Relaxed structures: GeBi2Te4 on PtSTe

In the stack, the two sheets are strained by up to about 3% to share a cell.

The stack (Bi6Ge3Pt4S4Te16), relaxed in r2SCAN+rVV10:
33
Lattice="7.499 0 0 -3.7495 6.4943 0 0 0 31.3619" pbc="T T F"
S -0.001 2.167 6.997
S 3.746 2.163 6.996
S -1.873 5.411 6.997
S 1.877 5.413 6.997
Pt 0.001 0.001 8.21
Pt 3.75 0.002 8.207
Pt 1.877 3.246 8.207
Pt 5.62 3.245 8.206
Te -0.005 4.327 9.636
Te 1.876 1.083 9.66
Te 5.628 1.08 9.662
Te 3.749 4.334 9.662
Te 4.057 2.335 13.349
Te 0.307 0.167 13.351
Te 0.317 4.503 13.374
Bi 2.81 0.172 15.106
Bi -0.941 2.331 15.107
Bi 2.811 4.5 15.106
Te 5.31 0.171 17.203
Te 1.558 2.334 17.204
Te -2.188 4.5 17.204
Ge 0.309 0.17 18.864
Ge 4.061 2.336 18.865
Ge 0.309 4.498 18.863
Te 2.81 0.17 20.512
Te -0.94 2.335 20.512
Te 2.81 4.5 20.513
Bi 5.31 0.17 22.624
Bi 1.559 2.336 22.624
Bi -2.19 4.499 22.624
Te 0.31 0.17 24.36
Te 4.059 2.335 24.36
Te 0.31 4.5 24.36
